Relaxed point defects in KNbO2 (P-62m)

Each is one defect in a periodic cell, named by the atoms that it adds and removes. Nearby atoms may have rearranged, and its site needn't be the most stable one. Unless it was free, the lattice is the bulk crystal's, which may come from another functional.

One interstitial Nb atom (K24Nb25O48, charge +5), loosely relaxed in r2SCAN:
97
Lattice="10.7386 0 0 5.3693 9.2999 0 0 0 12.6224" pbc="T T T"
K 6.145 1.669 0.014
K 8.586 3.135 0.015
K 11.53 4.525 0.011
K 6.297 4.872 0
K 9.076 6.073 0.004
K 6.398 7.747 0.015
Nb 2.357 1.562 0.171
O 13.48 4.842 1.705
O 10.864 9.19 1.715
O 15.86 9.22 1.705
O 8.037 4.686 1.782
O 2.776 1.533 2.074
O 8.054 1.551 2.092
O 5.396 3.145 2.089
O 10.66 3.107 2.097
O 5.372 6.207 2.088
O 10.745 6.195 2.093
O 8.099 7.708 2.101
O 13.427 7.739 2.145
Nb 1.533 0.002 3.071
Nb 1.933 3.342 3.103
Nb 6.975 0.036 3.169
Nb 4.657 1.335 3.151
Nb 9.985 1.407 3.161
Nb 7.286 3.313 3.218
Nb 4.271 4.596 3.165
Nb 9.595 4.646 3.212
Nb 7.276 6.017 3.222
Nb 12.572 6.012 3.155
Nb 4.628 7.878 3.153
Nb 9.936 7.952 3.174
O 3.537 0.009 4.345
O 0.944 1.599 4.317
O 3.598 6.221 4.313
O 14.316 9.299 4.315
O 6.298 1.56 4.412
O 3.606 3.063 4.368
O 8.99 3.053 4.434
O 11.619 4.639 4.374
O 6.199 4.65 4.416
O 8.984 6.262 4.417
O 11.66 7.726 4.359
O 6.274 7.764 4.385
K 0.034 0.044 6.308
K 2.694 1.544 6.309
K 8.07 1.513 6.315
K 5.372 3.079 6.321
K 10.797 3.091 6.313
K 2.705 4.641 6.31
K 8.056 4.648 6.312
K 5.37 6.212 6.315
K 10.758 6.175 6.308
K 13.457 7.748 6.297
K 8.064 7.777 6.319
K 10.718 9.292 6.314
O 6.294 1.563 8.228
O 9.001 3.048 8.169
O 3.599 3.054 8.25
O 6.216 4.637 8.22
O 8.994 6.238 8.205
O 11.674 7.714 8.192
O 6.305 7.767 8.23
O 3.536 0.018 8.297
O 0.967 1.584 8.303
O 11.644 4.603 8.267
O 3.606 6.197 8.302
O 14.34 9.27 8.284
Nb 6.953 0 9.425
Nb 9.977 1.403 9.449
Nb 7.316 3.29 9.41
Nb 9.611 4.626 9.408
Nb 7.296 6.024 9.408
Nb 9.984 7.945 9.436
Nb 4.623 1.338 9.498
Nb 1.963 3.291 9.54
Nb 4.288 4.584 9.454
Nb 12.573 6.023 9.455
Nb 4.642 7.879 9.451
Nb 1.548 0.003 9.556
O 8.077 1.562 10.536
O 5.426 3.148 10.526
O 10.707 3.111 10.516
O 5.378 6.195 10.52
O 10.764 6.183 10.523
O 8.066 7.694 10.524
O 13.431 7.722 10.453
O 2.801 1.52 10.798
O 8.052 4.683 10.847
O 13.442 4.864 10.902
O 10.884 9.248 10.909
O 15.893 9.194 10.908
K 10.648 1.623 12.571
K 3.956 3.583 12.569
K 3.748 6.484 12.616
K 11.756 7.438 12.611
K 9.197 8.731 12.561
K 13.863 9.257 12.6

One interstitial Nb atom (K24Nb25O48, charge -1), loosely relaxed in r2SCAN:
97
Lattice="10.7386 0 0 5.3693 9.2999 0 0 0 12.6224" pbc="T T T"
K 6.311 1.686 0.047
K 9.02 2.942 0.01
K 6.152 4.644 0.018
K 11.526 4.655 0.011
K 14.388 6.362 0.025
K 11.675 7.622 0.037
O 10.591 0.125 1.501
O 5.327 0.011 1.641
O 8.054 4.588 1.63
O 13.444 4.713 1.618
O 2.709 1.852 1.697
O 8.227 7.456 1.822
O 10.742 3.118 2.013
O 5.405 6.204 2.004
Nb 7.276 9.22 2.02
O 8.031 1.508 2.064
O 5.336 3.086 2.069
O 10.752 6.171 2.053
O 13.421 7.805 2.064
Nb 4.322 1.312 3.126
Nb 9.927 1.347 3.139
Nb 7.244 3.273 3.121
Nb 12.664 3.351 3.077
Nb 9.594 4.595 3.13
Nb 4.245 4.677 3.119
Nb 7.257 5.943 3.125
Nb 12.653 6.024 3.13
Nb 4.69 8.045 3.141
Nb 9.956 7.935 3.15
Nb 12.238 9.241 3.15
Nb 1.683 0.056 4.207
O 6.215 1.533 4.28
O 11.59 4.677 4.35
O 8.817 0.014 4.392
O 3.561 3.107 4.384
O 8.921 3.065 4.407
O 6.218 4.611 4.388
O 8.964 6.18 4.351
O 14.349 6.259 4.356
O 11.65 7.709 4.429
O 11.524 1.876 4.456
O 6.247 7.457 4.545
O 9.134 9.197 4.717
K 5.37 3.052 6.227
K 13.394 4.668 6.244
K 8.025 1.569 6.257
K 10.692 3.189 6.344
K 8.024 4.655 6.265
K 5.313 6.097 6.346
K 10.723 6.212 6.258
K 13.439 7.724 6.267
K 5.506 0.006 6.354
K 2.736 1.632 6.434
K 8.094 7.63 6.434
K 15.951 9.28 6.374
O 8.887 0.001 8.235
O 6.304 1.585 8.22
O 11.635 1.579 8.208
O 3.621 3.122 8.201
O 8.945 3.077 8.199
O 6.246 4.624 8.221
O 11.614 4.673 8.216
O 8.992 6.192 8.246
O 14.321 6.233 8.225
O 6.256 7.719 8.205
O 11.666 7.721 8.201
O 8.938 9.295 8.239
Nb 1.924 3.323 9.443
Nb 6.905 9.294 9.446
Nb 12.311 9.295 9.44
Nb 9.956 1.349 9.453
Nb 4.621 1.356 9.45
Nb 7.287 3.299 9.455
Nb 9.601 4.632 9.462
Nb 4.233 4.655 9.456
Nb 7.278 5.984 9.457
Nb 12.642 6.008 9.452
Nb 9.999 7.953 9.455
Nb 15.33 7.958 9.457
O 2.7 1.561 10.512
O 8.054 1.553 10.545
O 5.388 3.099 10.536
O 10.737 3.12 10.522
O 5.362 6.184 10.54
O 10.751 6.201 10.544
O 8.068 7.743 10.534
O 13.423 7.743 10.547
O 5.463 0.003 10.918
O 10.719 0.004 10.933
O 8.047 4.608 10.939
O 13.416 4.691 10.93
K 3.585 0.029 12.393
K 11.673 1.766 12.455
K 3.715 3.108 12.518
K 9.072 6.207 12.535
K 6.295 7.567 12.464
K 14.091 9.299 12.552

One interstitial Nb atom (K24Nb25O48, charge -3), loosely relaxed in r2SCAN:
97
Lattice="10.7386 0 0 5.3693 9.2999 0 0 0 12.6224" pbc="T T T"
K 6.11 4.62 -0.001
K 11.481 4.677 -0.001
K 14.376 6.315 -0.001
K 14.129 9.298 -0.001
O 2.698 4.606 1.591
O 8.065 4.689 1.593
O 16.055 9.298 1.594
O 10.66 9.297 1.764
O 8.02 1.561 1.978
O 10.741 3.102 2.01
O 5.365 6.195 2.009
O 13.39 7.736 1.98
O 2.66 1.533 2.077
O 5.383 3.078 2.057
O 10.751 6.219 2.059
O 8.032 7.763 2.075
Nb 9.91 1.347 3.087
Nb 1.921 3.305 3.106
Nb 7.301 3.307 3.102
Nb 4.232 4.618 3.093
Nb 9.602 4.672 3.092
Nb 7.277 6 3.103
Nb 12.667 5.99 3.102
Nb 15.287 7.957 3.088
Nb 6.849 9.294 3.121
Nb 12.286 9.296 3.151
Nb 4.621 1.333 3.32
Nb 9.994 7.972 3.326
O 11.555 1.608 4.325
O 8.99 3.103 4.341
O 3.621 6.198 4.328
O 6.177 7.697 4.346
O 8.938 -0.001 4.388
O 6.497 1.695 4.359
O 3.571 3.161 4.415
O 6.25 4.637 4.352
O 11.619 4.659 4.352
O 8.941 6.147 4.396
O 11.862 7.602 4.368
O 8.583 9.297 4.377
K 0.138 0.007 6.309
K 6.32 0.004 6.309
K 8.363 1.639 6.311
K 2.319 2.079 6.311
K 5.373 2.972 6.31
K 10.649 3.306 6.31
K 8.001 4.491 6.31
K 13.362 4.811 6.31
K 5.274 5.989 6.309
K 10.735 6.324 6.31
K 7.689 7.214 6.312
K 13.735 7.659 6.31
Nb 9.086 9.297 6.308
O 8.937 -0.001 8.232
O 3.571 3.16 8.205
O 8.942 6.146 8.224
O 8.582 9.293 8.24
O 11.554 1.607 8.294
O 6.498 1.694 8.26
O 8.99 3.103 8.279
O 6.25 4.636 8.266
O 11.618 4.659 8.268
O 3.621 6.198 8.291
O 11.862 7.603 8.251
O 6.176 7.697 8.273
Nb 4.619 1.332 9.298
Nb 9.992 7.971 9.294
Nb 9.91 1.347 9.533
Nb 1.921 3.306 9.514
Nb 7.301 3.307 9.518
Nb 4.231 4.618 9.526
Nb 9.601 4.672 9.527
Nb 7.277 5.999 9.517
Nb 12.667 5.989 9.517
Nb 15.287 7.956 9.532
Nb 6.848 9.293 9.498
Nb 12.286 9.295 9.468
O 2.66 1.533 10.541
O 8.032 7.763 10.545
O 8.02 1.559 10.642
O 5.383 3.078 10.561
O 10.741 3.102 10.609
O 5.364 6.194 10.611
O 10.751 6.219 10.56
O 13.389 7.736 10.641
O 10.659 9.296 10.854
O 2.697 4.606 11.03
O 8.065 4.689 11.027
O 16.053 9.298 11.026
K 6.262 1.604 12.62
K 0.967 1.677 12.621
K 3.66 2.918 12.62
K 9.008 2.984 12.621
K 9.028 6.377 12.621
K 6.336 7.619 12.621
K 11.631 7.691 12.621
K 8.807 9.298 12.621

One interstitial Nb atom (K24Nb25O48, charge +2, atomic moments summing to 0.9 μB), loosely relaxed in r2SCAN:
97
Lattice="10.7386 0 0 5.3693 9.2999 0 0 0 12.6224" pbc="T T T"
K 6.33 1.683 0.037
K 9.007 2.971 0.026
K 6.141 4.635 0.038
K 11.509 4.663 0.038
K 14.371 6.322 0.029
K 11.699 7.611 0.033
O 10.549 0.026 1.57
O 8.058 4.626 1.699
O 2.696 4.662 1.704
O 10.746 9.292 1.687
O 2.781 1.745 1.84
O 8.142 7.561 1.883
Nb 1.795 0.005 1.961
O 8.103 1.518 2.147
O 5.379 3.079 2.11
O 10.741 3.057 2.098
O 5.362 6.242 2.092
O 10.747 6.199 2.099
O 13.478 7.774 2.142
Nb 4.545 1.332 3.168
Nb 9.947 1.351 3.187
Nb 7.268 3.306 3.18
Nb 12.651 3.329 3.166
Nb 4.241 4.646 3.185
Nb 9.6 4.632 3.182
Nb 7.267 5.958 3.175
Nb 12.639 5.994 3.181
Nb 9.947 7.948 3.174
Nb 4.598 7.951 3.201
Nb 12.266 9.284 3.192
Nb 1.666 0.03 4.212
O 6.262 1.556 4.376
O 8.958 3.038 4.41
O 3.587 3.081 4.42
O 6.23 4.627 4.421
O 11.604 4.665 4.407
O 8.964 6.209 4.396
O 14.345 6.261 4.393
O 11.639 7.736 4.409
O 14.217 9.295 4.39
O 11.451 1.766 4.575
O 6.128 7.547 4.577
O 9.069 9.261 4.644
K 8.044 1.56 6.345
K 5.378 3.074 6.336
K 8.04 4.642 6.343
K 13.41 4.667 6.34
K 10.737 6.218 6.336
K 5.45 0.006 6.401
K 10.691 3.201 6.435
K 5.32 6.102 6.43
K 13.423 7.731 6.351
K 10.586 0.001 6.484
K 2.714 1.636 6.516
K 8.084 7.648 6.505
O 6.249 7.727 8.249
O 11.662 7.726 8.236
O 6.3 1.577 8.259
O 11.623 1.577 8.269
O 3.614 3.117 8.252
O 8.94 3.074 8.256
O 6.243 4.624 8.272
O 11.613 4.675 8.271
O 8.987 6.193 8.279
O 14.317 6.232 8.279
O 8.933 9.295 8.278
O 14.262 9.298 8.294
Nb 4.617 1.356 9.496
Nb 9.946 1.357 9.511
Nb 1.919 3.32 9.493
Nb 7.28 3.298 9.505
Nb 4.23 4.647 9.509
Nb 9.597 4.64 9.51
Nb 7.277 5.985 9.5
Nb 12.636 6.007 9.506
Nb 4.589 7.947 9.509
Nb 9.997 7.947 9.495
Nb 6.91 9.292 9.495
Nb 12.309 9.292 9.476
O 2.695 1.552 10.567
O 8.053 1.554 10.592
O 5.381 3.094 10.591
O 10.724 3.124 10.573
O 5.351 6.176 10.579
O 10.745 6.204 10.596
O 8.065 7.747 10.572
O 13.426 7.742 10.59
O 10.72 -0.001 10.986
O 8.04 4.62 10.987
O 13.408 4.675 10.983
O 10.841 9.298 10.955
K 3.614 0 12.405
K 11.672 1.787 12.429
K 6.291 7.519 12.439
K 14.084 9.295 12.546
K 3.691 3.064 12.555
K 9.049 6.245 12.568

One interstitial Nb atom (K24Nb25O48, charge -2, atomic moments summing to 3 μB), loosely relaxed in r2SCAN:
97
Lattice="10.7386 0 0 5.3693 9.2999 0 0 0 12.6224" pbc="T T T"
K 11.629 7.691 -0.001
K 14.124 9.298 -0.001
O 2.693 4.608 1.602
O 8.061 4.687 1.603
O 16.043 9.297 1.602
O 10.662 9.299 1.771
O 8.016 1.558 1.989
O 10.733 3.106 2.019
O 5.357 6.191 2.018
O 13.383 7.738 1.991
O 2.651 1.537 2.073
O 5.377 3.075 2.062
O 10.743 6.226 2.062
O 8.024 7.759 2.068
Nb 9.907 1.35 3.095
Nb 1.914 3.301 3.11
Nb 7.299 3.307 3.108
Nb 4.228 4.612 3.098
Nb 9.599 4.675 3.096
Nb 7.27 6.003 3.107
Nb 12.661 5.991 3.109
Nb 15.285 7.955 3.097
Nb 6.845 9.293 3.115
Nb 12.278 9.294 3.155
Nb 4.601 1.343 3.305
Nb 9.975 7.962 3.305
O 11.556 1.596 4.342
O 8.99 3.114 4.344
O 3.62 6.191 4.329
O 8.598 9.297 4.332
O 6.486 1.687 4.364
O 3.571 3.148 4.425
O 6.251 4.634 4.359
O 11.618 4.662 4.359
O 8.943 6.161 4.4
O 11.844 7.614 4.378
O 6.178 7.707 4.363
O 14.299 9.299 4.396
K 0.135 0.004 6.31
K 6.443 0.01 6.31
K 8.412 1.673 6.31
K 2.326 2.055 6.31
K 5.379 2.977 6.31
K 10.662 3.314 6.31
K 8.003 4.501 6.31
K 13.367 4.797 6.31
K 5.281 5.976 6.31
K 10.739 6.312 6.31
K 7.692 7.227 6.31
K 13.771 7.624 6.31
Nb 9.257 9.289 6.31
O 3.571 3.148 8.194
O 8.943 6.161 8.219
O 11.844 7.614 8.241
O 14.299 9.299 8.223
O 11.555 1.596 8.277
O 6.487 1.687 8.256
O 8.99 3.114 8.276
O 6.251 4.634 8.261
O 11.618 4.662 8.26
O 3.62 6.19 8.29
O 6.177 7.707 8.257
O 8.597 9.293 8.288
Nb 4.6 1.342 9.313
Nb 9.976 7.962 9.315
Nb 9.907 1.349 9.525
Nb 1.914 3.301 9.509
Nb 7.299 3.308 9.511
Nb 4.228 4.612 9.522
Nb 9.599 4.675 9.524
Nb 7.27 6.003 9.513
Nb 12.661 5.991 9.51
Nb 15.284 7.955 9.523
Nb 6.844 9.292 9.504
Nb 12.279 9.294 9.464
O 2.65 1.537 10.546
O 8.015 1.558 10.631
O 5.377 3.075 10.557
O 10.733 3.106 10.6
O 5.357 6.191 10.601
O 10.743 6.227 10.558
O 13.382 7.738 10.629
O 8.023 7.759 10.552
O 10.663 9.299 10.849
O 2.693 4.608 11.017
O 8.06 4.687 11.017
O 16.042 9.297 11.018
K 3.435 0 12.621
K 6.261 1.609 12.62
K 11.692 1.676 12.621
K 3.651 2.926 12.621
K 9.002 2.983 12.621
K 6.107 4.622 12.621
K 11.479 4.677 12.621
K 14.368 6.316 12.621
K 9.019 6.371 12.621
K 6.322 7.621 12.621

One interstitial O atom (K24Nb24O49, charge +2), loosely relaxed in r2SCAN:
97
Lattice="10.7386 0 0 5.3693 9.2999 0 0 0 12.6224" pbc="T T T"
K 6.339 1.676 0.031
K 3.699 3.02 0.025
K 11.471 4.637 0.026
K 6.141 4.683 0.011
K 8.965 6.31 0.009
K 11.624 7.591 0.024
K 6.224 7.803 0.116
O 9.972 1.294 1.028
O 8.029 4.672 1.718
O 13.362 4.656 1.749
O 5.384 0.042 1.751
O 2.633 1.561 1.983
O 8.087 7.72 2.045
O 13.424 7.798 1.972
O 5.351 3.07 2.14
O 5.364 6.15 2.055
O 10.757 6.194 2.142
O 7.864 1.559 2.217
O 10.81 3.257 2.208
O 5.554 8.968 2.391
Nb 9.897 1.445 2.805
Nb 4.42 1.316 3.216
Nb 1.953 3.247 3.178
Nb 7.247 3.318 3.183
Nb 4.236 4.589 3.208
Nb 9.598 4.674 3.18
Nb 7.254 6.023 3.209
Nb 12.747 6.131 3.215
Nb 9.993 7.918 3.209
Nb 12.309 9.222 3.178
Nb 4.387 7.499 3.282
Nb 7.402 9.231 3.282
O 0.897 1.506 4.154
O 14.341 9.271 4.156
O 6.273 1.515 4.339
O 11.644 4.615 4.333
O 8.998 3.001 4.353
O 6.22 4.624 4.417
O 8.982 6.218 4.419
O 6.294 7.689 4.4
O 3.582 3 4.473
O 11.698 7.689 4.471
O 3.638 6.085 4.649
O 9.009 9.192 4.649
K 10.731 0 6.218
K 8.073 1.497 6.277
K 5.383 3.058 6.333
K 10.763 3.051 6.276
K 8.064 4.619 6.319
K 10.759 6.156 6.332
K 2.668 1.506 6.391
K 2.655 4.58 6.367
K 5.423 6.154 6.406
K 8.058 7.678 6.406
K 13.456 7.736 6.391
K 10.799 9.282 6.368
O 0.899 1.547 8.227
O 6.311 1.555 8.238
O 3.611 3.058 8.23
O 8.957 3.071 8.186
O 11.591 4.603 8.246
O 6.262 7.744 8.207
O 11.641 7.695 8.229
O 14.304 9.288 8.233
O 6.236 4.629 8.273
O 3.592 6.183 8.265
O 8.969 6.206 8.265
O 8.942 9.275 8.273
Nb 4.618 1.351 9.484
Nb 9.954 1.35 9.462
Nb 1.923 3.273 9.465
Nb 7.299 3.287 9.463
Nb 4.229 4.614 9.495
Nb 9.594 4.618 9.463
Nb 7.251 6.034 9.482
Nb 12.62 5.971 9.482
Nb 4.607 7.933 9.467
Nb 9.986 7.933 9.495
Nb 6.918 9.273 9.468
Nb 12.293 9.267 9.463
O 2.743 1.524 10.528
O 8.039 1.551 10.536
O 10.731 3.104 10.538
O 13.403 7.678 10.523
O 5.39 3.092 10.586
O 5.367 6.202 10.592
O 10.722 6.171 10.585
O 8.041 7.746 10.594
O 10.724 0.006 10.938
O 8.011 4.701 10.92
O 13.397 4.612 10.967
O 10.772 9.294 10.967
K 1.138 1.744 12.42
K 14.005 9.177 12.411
K 8.931 3.113 12.516
K 3.617 6.26 12.604
K 8.866 9.29 12.605

One interstitial O atom (K24Nb24O49, charge +4), loosely relaxed in r2SCAN:
97
Lattice="10.7386 0 0 5.3693 9.2999 0 0 0 12.6224" pbc="T T T"
O 10.589 0.072 0.096
O 2.685 4.64 1.677
O 8.059 4.658 1.689
O 10.76 9.297 1.673
O 10.623 0.095 1.923
O 2.673 1.515 2.104
O 8.085 1.582 2.135
O 5.388 3.106 2.062
O 10.712 3.071 2.126
O 5.359 6.227 2.055
O 10.74 6.18 2.058
O 13.461 7.732 2.11
O 8.056 7.794 2.072
Nb 4.601 1.356 3.147
Nb 12.662 6.015 3.147
Nb 9.914 1.51 3.172
Nb 1.964 3.284 3.174
Nb 7.272 3.327 3.159
Nb 4.229 4.616 3.158
Nb 9.598 4.69 3.161
Nb 7.275 6.043 3.18
Nb 4.675 7.795 3.175
Nb 10.009 7.943 3.153
Nb 6.989 9.195 3.201
Nb 12.29 9.273 3.165
O 8.983 -0.001 4.262
O 0.925 1.545 4.326
O 11.611 4.644 4.348
O 6.299 1.574 4.374
O 3.602 3.081 4.429
O 8.984 3.057 4.416
O 6.241 4.64 4.368
O 3.637 6.238 4.396
O 8.984 6.217 4.393
O 11.666 7.731 4.423
O 8.913 9.278 4.372
O 6.292 7.731 4.504
K 5.359 0.007 6.311
K 10.725 0.022 6.318
K 2.695 1.535 6.307
K 8.055 1.507 6.317
K 5.389 3.091 6.311
K 10.792 3.111 6.31
K 8.061 4.639 6.314
K 13.431 4.675 6.309
K 5.392 6.143 6.319
K 10.764 6.185 6.312
K 8.116 7.736 6.32
K 13.459 7.779 6.313
O 6.297 1.569 8.236
O 3.604 3.083 8.185
O 8.992 3.052 8.205
O 3.632 6.238 8.221
O 8.983 6.214 8.22
O 6.294 7.728 8.152
O 11.661 7.732 8.197
O 8.912 9.289 8.247
O 0.935 1.559 8.256
O 6.245 4.64 8.253
O 11.616 4.643 8.269
O 14.351 9.293 8.369
Nb 1.964 3.276 9.44
Nb 7.291 6.028 9.443
Nb 6.952 9.239 9.417
Nb 4.601 1.358 9.468
Nb 9.95 1.497 9.462
Nb 7.284 3.313 9.458
Nb 4.229 4.619 9.455
Nb 9.602 4.679 9.455
Nb 12.657 6.019 9.467
Nb 4.66 7.809 9.458
Nb 9.996 7.944 9.462
Nb 12.283 9.28 9.457
O 2.675 1.518 10.522
O 8.08 1.575 10.492
O 5.385 3.108 10.55
O 10.727 3.065 10.508
O 13.444 7.721 10.513
O 8.048 7.794 10.531
O 5.359 6.225 10.553
O 10.741 6.185 10.555
O 10.576 0.062 10.757
O 13.414 4.644 10.935
O 8.063 4.65 10.932
O 10.752 9.297 10.947
K 3.412 0.017 12.615
K 6.25 1.727 12.614
K 1.157 1.941 12.613
K 9.049 2.901 12.616
K 3.703 3.041 12.614
K 6.152 4.636 12.613
K 11.497 4.691 12.616
K 9.028 6.286 12.612
K 14.398 6.379 12.618
K 6.469 7.443 12.599
K 11.606 7.573 12.618
K 13.708 9.288 12.603

One interstitial O atom (K24Nb24O49, charge -2), loosely relaxed in r2SCAN:
97
Lattice="10.7386 0 0 5.3693 9.2999 0 0 0 12.6224" pbc="T T T"
K 0.956 1.648 0.043
K 6.322 1.662 0.005
K 3.649 2.991 0.002
K 6.135 4.643 0.014
K 11.505 4.655 0.007
K 9.017 6.307 0.013
K 11.691 7.633 0.002
K 14.2 9.295 0.042
K 6.318 7.654 0.051
O 8.099 4.573 1.596
O 2.736 4.725 1.595
O 10.646 9.293 1.6
O 10.725 0.016 1.805
O 8.056 1.515 2.011
O 2.664 1.552 2.022
O 5.369 3.086 2.035
O 10.768 3.077 2.014
O 5.379 6.232 2.028
O 10.748 6.194 2.035
O 8.021 7.758 2.03
O 13.428 7.767 2.017
Nb 4.539 1.359 3.114
Nb 7.313 3.257 3.121
Nb 1.964 3.376 3.111
Nb 9.627 4.594 3.122
Nb 4.268 4.687 3.122
Nb 7.315 5.931 3.116
Nb 12.665 6.045 3.113
Nb 9.911 7.939 3.122
Nb 12.201 9.288 3.109
Nb 9.902 1.447 3.204
Nb 4.563 7.896 3.204
Nb 6.975 9.295 3.204
O 1.108 1.903 4.263
O 6.456 7.42 4.288
O 13.899 9.293 4.258
O 3.53 0.002 4.422
O 10.715 0.027 4.358
O 6.228 1.565 4.353
O 3.617 3.119 4.388
O 6.244 4.609 4.368
O 11.632 4.687 4.35
O 8.991 6.193 4.375
O 14.337 6.24 4.436
O 11.594 7.728 4.383
O 8.967 3.064 4.492
K 5.356 0.002 6.282
K 8.04 1.517 6.287
K 2.671 1.564 6.282
K 5.379 3.095 6.283
K 10.772 3.096 6.288
K 8.049 4.654 6.285
K 13.423 4.659 6.283
K 5.389 6.199 6.286
K 10.74 6.187 6.283
K 8.045 7.733 6.286
K 13.417 7.772 6.281
K 5.373 9.291 6.634
O 6.269 1.562 8.226
O 3.591 3.092 8.204
O 8.968 3.065 8.213
O 6.239 4.642 8.226
O 11.616 4.651 8.233
O 3.599 6.23 8.229
O 8.966 6.215 8.22
O 11.634 7.736 8.203
O 8.909 9.297 8.235
O 0.941 1.618 8.276
O 6.305 7.678 8.272
O 14.234 9.293 8.281
Nb 4.586 1.344 9.471
Nb 9.966 1.338 9.516
Nb 1.922 3.309 9.475
Nb 7.293 3.3 9.471
Nb 4.239 4.649 9.469
Nb 9.6 4.635 9.471
Nb 7.283 5.986 9.479
Nb 12.652 6.002 9.47
Nb 4.606 7.962 9.52
Nb 9.962 7.951 9.469
Nb 6.905 9.293 9.52
Nb 12.277 9.291 9.476
O 8.035 1.535 10.581
O 2.691 1.562 10.583
O 5.368 3.094 10.561
O 10.76 3.108 10.581
O 5.374 6.187 10.584
O 10.743 6.197 10.561
O 8.063 7.739 10.583
O 13.408 7.75 10.583
O 8.061 4.636 10.968
O 2.693 4.658 10.96
O 5.369 9.299 11.017
O 10.727 9.295 10.961
K 9.036 2.948 12.593
K 3.665 6.347 12.592
K 8.778 9.298 12.592

One interstitial O atom (K24Nb24O49, charge +1, atomic moments summing to 0.9 μB), loosely relaxed in r2SCAN:
97
Lattice="10.7386 0 0 5.3693 9.2999 0 0 0 12.6224" pbc="T T T"
K 6.344 1.678 0.025
K 3.702 3.018 0.023
K 11.468 4.637 0.022
K 6.144 4.685 0
K 8.963 6.311 0
K 11.626 7.59 0.022
K 6.226 7.799 0.117
O 9.975 1.298 1.02
O 5.38 0.047 1.747
O 8.031 4.671 1.715
O 13.36 4.66 1.746
O 2.63 1.563 1.972
O 8.085 7.72 2.047
O 13.423 7.801 1.963
O 5.351 3.073 2.134
O 5.365 6.151 2.055
O 10.754 6.196 2.137
O 7.869 1.558 2.214
O 10.808 3.255 2.208
O 5.55 8.975 2.386
Nb 9.899 1.44 2.798
Nb 4.409 1.314 3.217
Nb 1.957 3.247 3.178
Nb 7.247 3.316 3.182
Nb 4.233 4.583 3.209
Nb 9.599 4.674 3.18
Nb 7.255 6.02 3.211
Nb 12.755 6.139 3.217
Nb 10.001 7.918 3.208
Nb 12.306 9.217 3.179
Nb 4.38 7.495 3.286
Nb 7.409 9.237 3.286
O 0.899 1.504 4.16
O 14.342 9.268 4.161
O 6.275 1.515 4.339
O 11.643 4.614 4.335
O 8.999 3 4.355
O 6.223 4.623 4.422
O 8.979 6.215 4.423
O 6.296 7.684 4.406
O 3.581 2.999 4.482
O 11.7 7.689 4.482
O 3.64 6.076 4.656
O 9.014 9.184 4.655
K 10.73 0 6.221
K 8.071 1.502 6.282
K 5.382 3.059 6.337
K 10.759 3.054 6.282
K 8.064 4.618 6.325
K 10.757 6.158 6.337
K 2.668 1.506 6.395
K 2.652 4.578 6.371
K 5.423 6.16 6.41
K 8.051 7.68 6.41
K 13.455 7.735 6.395
K 10.802 9.282 6.372
O 0.896 1.549 8.217
O 6.306 1.555 8.233
O 3.609 3.059 8.231
O 8.954 3.076 8.189
O 11.593 4.608 8.239
O 8.965 6.211 8.249
O 6.258 7.748 8.21
O 11.64 7.696 8.231
O 14.304 9.291 8.222
O 6.231 4.634 8.255
O 3.589 6.187 8.257
O 8.94 9.279 8.264
Nb 4.623 1.34 9.483
Nb 9.958 1.341 9.463
Nb 1.918 3.278 9.467
Nb 7.288 3.299 9.466
Nb 4.225 4.62 9.495
Nb 9.59 4.631 9.466
Nb 7.262 6.01 9.477
Nb 12.626 5.959 9.482
Nb 4.604 7.941 9.47
Nb 9.981 7.94 9.496
Nb 6.914 9.278 9.47
Nb 12.294 9.272 9.465
O 2.745 1.524 10.528
O 8.042 1.547 10.541
O 10.735 3.102 10.542
O 13.403 7.676 10.526
O 5.384 3.094 10.59
O 5.361 6.203 10.594
O 10.723 6.176 10.589
O 8.041 7.751 10.594
O 10.73 0 10.948
O 8.024 4.685 10.93
O 2.661 4.603 10.975
O 10.779 9.289 10.975
K 1.14 1.745 12.413
K 14.008 9.176 12.407
K 8.934 3.109 12.51
K 3.618 6.259 12.6
K 8.866 9.289 12.599
